Relaxed surfaces of GdLa5O8 (P3m1)

Miller indices refer to the conventional cell with roughly a = 3.9 Å, c = 18.6 Å. A slab's termination, or an adsorbate's site, needn't be the most stable one. Unless it was free, the lattice is the bulk crystal's, which may come from another functional.

A (0001) slab (2 Gd, 10 La and 16 O atoms), relaxed in r2SCAN with the first 12 atoms held:
28
Lattice="3.925 0 0 0 6.8126 0 0 0 30.9044" pbc="T T F"
O 1.963 3.377 12.292
O 0 6.783 12.292
La 0 2.245 13.815
La 1.963 5.652 13.815
O 1.963 1.108 14.471
O 0 4.514 14.471
O 0 2.246 16.263
O 1.963 5.652 16.263
La 1.963 1.109 16.932
La 0 4.515 16.932
O 1.963 3.383 18.434
O 0 6.789 18.434
Gd 0 2.233 7.846
Gd 1.963 5.639 7.846
O 1.963 1.105 8.353
O 0 4.511 8.353
O 0 2.24 10.117
O 1.963 5.646 10.117
La 1.963 1.102 10.785
La 0 4.508 10.785
La 0 2.251 19.946
La 1.963 5.658 19.946
O 1.963 1.114 20.61
O 0 4.52 20.61
O 0 2.247 22.402
O 1.963 5.653 22.402
La 1.963 1.126 23.042
La 0 4.532 23.042

A (11-20) slab (12 Gd, 60 La and 96 O atoms), relaxed in r2SCAN:
168
Lattice="6.8126 0 0 -0.1056 37.5628 0 0 0 25.4525" pbc="T T F"
O 4.243 14.459 7.645
La 4.21 16.746 7.64
O 4.19 33.24 7.645
La 4.157 35.528 7.64
O 4.487 8.485 7.742
O 2.29 10.128 7.747
O 4.435 27.266 7.742
O 2.237 28.909 7.747
O 2.526 3.998 7.76
O 2.474 22.779 7.76
La 2.295 7.828 7.871
La 4.507 10.784 7.879
La 2.007 13.821 7.937
O 2.072 16.143 7.874
La 2.242 26.609 7.871
La 4.454 29.565 7.879
La 1.955 32.603 7.937
O 2.019 34.925 7.874
Gd 2.592 1.814 7.995
La 4.755 4.644 7.97
Gd 2.539 20.595 7.995
La 4.702 23.426 7.97
O 4.675 2.324 8.126
O 4.622 21.105 8.126
O -0.011 6.166 8.233
O 6.749 12.377 8.216
O -0.064 24.947 8.233
O 6.696 31.158 8.216
O 3.52 6.23 9.53
O 3.468 25.012 9.53
La 1.286 4.739 9.625
O 3.277 12.328 9.56
La 5.475 13.853 9.6
O 5.45 16.31 9.562
La 1.233 23.52 9.625
O 3.224 31.11 9.56
La 5.422 32.634 9.6
O 5.397 35.092 9.562
La 5.671 7.72 9.674
O 1.199 8.406 9.735
O 5.585 10.174 9.746
La 1.097 10.849 9.691
La 0.97 16.946 9.726
La 5.618 26.502 9.674
O 1.147 27.187 9.735
O 5.532 28.956 9.746
La 1.044 29.631 9.691
La 0.917 35.728 9.726
O 1.272 2.24 9.76
O 0.985 14.527 9.845
O 1.219 21.021 9.76
O 0.932 33.308 9.845
Gd 5.823 1.738 9.901
O 5.811 4.043 9.907
Gd 5.77 20.519 9.901
O 5.758 22.824 9.907
Gd 2.378 1.766 11.743
O 2.382 4.093 11.697
O 4.525 8.403 11.723
O 2.226 10.191 11.74
O 4.382 14.516 11.663
La 4.377 16.962 11.66
Gd 2.326 20.548 11.743
O 2.33 22.874 11.697
O 4.472 27.184 11.723
O 2.173 28.972 11.74
O 4.329 33.297 11.663
La 4.325 35.744 11.66
O 4.629 2.279 11.815
La 4.654 4.749 11.831
O 0.041 6.283 11.848
La 2.248 7.762 11.798
La 4.504 10.846 11.779
O 6.721 12.336 11.85
La 2.092 13.878 11.834
O 2.089 16.334 11.793
O 4.577 21.06 11.815
La 4.601 23.53 11.831
O -0.012 25.065 11.848
La 2.195 26.544 11.798
La 4.452 29.628 11.779
O 6.668 31.117 11.85
La 2.039 32.66 11.834
O 2.037 35.115 11.793
O 1.223 2.279 13.638
La 1.248 4.749 13.622
O 3.447 6.283 13.604
O 3.315 12.336 13.603
La 5.498 13.878 13.619
O 1.17 21.06 13.638
La 1.195 23.53 13.622
O 3.395 25.065 13.604
O 3.262 31.117 13.603
La 5.445 32.66 13.619
Gd 5.785 1.766 13.709
La 5.655 7.762 13.655
O 1.119 8.403 13.729
O 5.632 10.191 13.713
La 1.098 10.846 13.673
O 5.496 16.334 13.659
Gd 5.732 20.548 13.709
La 5.602 26.544 13.655
O 1.066 27.184 13.729
O 5.58 28.972 13.713
La 1.045 29.628 13.673
O 5.443 35.115 13.659
O 5.789 4.093 13.756
O 0.976 14.516 13.79
La 0.971 16.962 13.793
O 5.736 22.874 13.756
O 0.923 33.297 13.79
La 0.918 35.744 13.793
O 2.404 4.043 15.546
O 2.352 22.824 15.546
Gd 2.416 1.738 15.552
O 4.391 14.527 15.607
Gd 2.364 20.519 15.552
O 4.338 33.308 15.607
O 4.678 2.24 15.693
O 4.606 8.406 15.718
O 2.179 10.174 15.707
La 4.376 16.946 15.726
O 4.625 21.021 15.693
O 4.553 27.187 15.718
O 2.126 28.956 15.707
La 4.323 35.728 15.726
La 4.692 4.739 15.827
La 2.265 7.72 15.779
La 4.503 10.849 15.761
La 4.639 23.52 15.827
La 2.212 26.502 15.779
La 4.45 29.631 15.761
O 0.114 6.23 15.922
O 6.683 12.328 15.892
La 2.068 13.853 15.852
O 2.043 16.31 15.891
O 0.061 25.012 15.922
O 6.63 31.11 15.892
La 2.016 32.634 15.852
O 1.991 35.092 15.891
O 3.395 6.166 17.22
O 3.343 12.377 17.237
O 3.343 24.947 17.22
O 3.29 31.158 17.237
O 1.269 2.324 17.327
O 1.216 21.105 17.327
Gd 5.998 1.814 17.457
La 1.349 4.644 17.482
La 5.414 13.821 17.515
Gd 5.945 20.595 17.457
La 1.296 23.426 17.482
La 5.361 32.603 17.515
La 5.702 7.828 17.582
La 1.101 10.784 17.574
O 5.478 16.143 17.578
La 5.649 26.609 17.582
La 1.048 29.565 17.574
O 5.425 34.925 17.578
O 5.933 3.998 17.693
O 1.081 8.485 17.71
O 5.697 10.128 17.706
O 5.88 22.779 17.693
O 1.028 27.266 17.71
O 5.644 28.909 17.706
O 0.837 14.459 17.808
La 0.804 16.746 17.813
O 0.784 33.24 17.808
La 0.751 35.528 17.813

A (01-13) slab (4 Gd, 20 La and 32 O atoms, net moment 0.1 μB), relaxed in r2SCAN with the first 22 atoms held:
56
Lattice="3.925 0 0 -1.9625 21.4068 0 0 0 26.543" pbc="T T F"
La 0 11.963 11.492
La 1.963 18.979 11.531
Gd 1.963 4.466 11.641
O 1.963 13.838 11.756
O 0 20.859 11.792
La 1.963 8.668 11.994
La 0 15.7 12.029
La 0 1.309 12.067
O 1.963 2.439 12.746
O 0 9.801 12.676
O 1.963 16.832 12.706
O 0 12.476 13.797
O 1.963 19.493 13.836
O 1.963 5.102 13.876
La 1.963 13.598 14.48
La 0 20.614 14.519
Gd 0 6.101 14.629
O 0 15.473 14.745
O 0 1.087 14.781
La 0 10.302 14.982
La 1.963 17.334 15.017
La 1.963 2.944 15.056
O 0 9.218 7.918
O 1.963 16.176 7.968
O 1.963 1.844 8.161
La 1.963 10.315 8.531
La 0 17.297 8.57
Gd 0 2.796 8.707
La 0 7.119 8.901
O 0 12.347 8.96
O 1.963 19.362 8.988
La 1.963 14.097 9.082
La 0 21.101 9.145
O 1.963 8.143 9.663
O 0 0.796 9.823
O 0 15.204 9.756
O 1.963 10.792 10.797
O 0 17.821 10.831
O 0 3.476 10.884
O 1.963 11.434 15.726
O 0 18.484 15.718
O 0 4.121 15.75
O 1.963 14.125 16.737
O 0 6.758 16.809
O 0 21.111 16.795
La 0 15.275 17.4
La 0 0.816 17.496
O 1.963 2.572 17.529
Gd 1.963 7.598 17.504
O 1.963 16.944 17.558
La 0 4.545 18.03
La 1.963 12.111 18.03
La 0 19.038 17.986
O 1.963 5.673 18.545
O 0 13.191 18.559
O 1.963 20.129 18.573

A (01-16) slab (10 Gd, 50 La and 80 O atoms), relaxed in r2SCAN with the first 96 atoms held:
140
Lattice="7.8624 0 0 -0.0087 27.7139 0 0 0 31.3688" pbc="T T F"
O 3.911 7.334 12.124
O 7.843 7.334 12.124
O 3.901 1.055 12.243
O 7.832 1.055 12.243
O 3.906 4.189 12.189
O 7.837 4.189 12.189
O -0.003 16.497 12.222
O 3.929 16.497 12.222
O 3.918 10.216 12.344
O 7.849 10.216 12.344
O 3.923 13.355 12.284
O 7.854 13.355 12.284
O 0.005 19.392 12.43
O 3.936 19.392 12.43
La 1.936 2.339 12.521
La 5.867 2.339 12.521
La 1.953 11.502 12.62
La 5.884 11.502 12.62
La 1.966 20.674 12.705
La 5.898 20.674 12.705
Gd 3.895 27.206 13.942
Gd 7.826 27.206 13.942
La 3.917 8.557 14.143
La 7.849 8.557 14.143
La 0.003 17.72 14.242
La 3.935 17.72 14.242
O 1.935 0.673 14.33
O 5.867 0.673 14.33
O 1.952 9.835 14.429
O 5.883 9.835 14.429
O 1.941 3.556 14.548
O 5.872 3.556 14.548
O 1.946 6.69 14.494
O 5.878 6.69 14.494
O 1.969 18.998 14.527
O 5.9 18.998 14.527
O 1.958 12.717 14.649
O 5.89 12.717 14.649
O 1.964 15.856 14.589
O 5.895 15.856 14.589
O 1.977 21.892 14.734
O 5.908 21.892 14.734
La 3.907 4.84 14.826
La 7.839 4.84 14.826
La 3.924 14.003 14.924
La 7.856 14.003 14.924
La 0.007 23.175 15.01
La 3.938 23.175 15.01
Gd 1.944 1.993 16.247
Gd 5.875 1.993 16.247
La 1.958 11.058 16.448
La 5.889 11.058 16.448
La 1.975 20.221 16.547
La 5.906 20.221 16.547
O 3.907 3.174 16.634
O 7.838 3.174 16.634
O 3.924 12.335 16.734
O 7.855 12.335 16.734
O 3.918 9.191 16.799
O 7.849 9.191 16.799
O 0.01 21.498 16.832
O 3.941 21.498 16.832
O 3.913 6.057 16.853
O 7.844 6.057 16.853
O 0.004 18.357 16.894
O 3.935 18.357 16.894
O -0.001 15.218 16.953
O 3.93 15.218 16.953
O 0.017 24.393 17.039
O 3.948 24.393 17.039
La 1.948 7.341 17.131
La 5.879 7.341 17.131
La 1.965 16.504 17.229
La 5.896 16.504 17.229
La 1.979 25.676 17.315
La 5.91 25.676 17.315
Gd 3.916 4.494 18.552
Gd 7.847 4.494 18.552
La -0.001 13.559 18.753
La 3.93 13.559 18.753
O 1.948 5.675 18.939
O 5.879 5.675 18.939
La 0.016 22.722 18.852
La 3.947 22.722 18.852
O 1.964 14.836 19.038
O 5.896 14.836 19.038
O 1.959 11.691 19.104
O 5.89 11.691 19.104
O 1.982 23.999 19.137
O 5.913 23.999 19.137
O 1.954 8.558 19.157
O 5.885 8.558 19.157
O 1.976 20.858 19.199
O 5.907 20.858 19.199
O 1.971 17.719 19.258
O 5.902 17.719 19.258
O -0.001 14.064 7.961
O 3.93 14.064 7.961
La 1.964 15.305 8.14
La 5.895 15.305 8.14
La -0.004 12.575 9.731
La 3.928 12.575 9.731
O 1.963 13.862 10.015
O 5.894 13.862 10.015
O 1.946 7.626 10.146
O 5.878 7.626 10.146
O 1.957 10.899 10.097
O 5.888 10.899 10.097
O 1.96 16.727 10.052
O 5.892 16.727 10.052
La 3.91 8.904 10.363
La 7.841 8.904 10.363
La 0.007 18.063 10.416
La 3.938 18.063 10.416
La 1.947 6.03 11.83
La 5.878 6.03 11.83
La 1.964 15.187 11.951
La 5.895 15.187 11.951
La 3.919 9.847 19.381
La 7.85 9.847 19.381
La 0.005 19.011 19.553
La 3.936 19.011 19.553
Gd 1.947 7.008 20.814
Gd 5.879 7.008 20.814
La 1.972 16.111 21.017
La 5.903 16.111 21.017
O 3.922 8.215 21.204
O 7.853 8.215 21.204
O 0.005 17.373 21.23
O 3.936 17.373 21.23
O -0.001 11.082 21.348
O 3.93 11.082 21.348
O 3.925 14.043 21.278
O 7.856 14.043 21.278
La 1.963 12.345 21.662
La 5.894 12.345 21.662
Gd 0.007 9.567 23.007
Gd 3.938 9.567 23.007
O 1.964 10.647 23.281
O 5.895 10.647 23.281
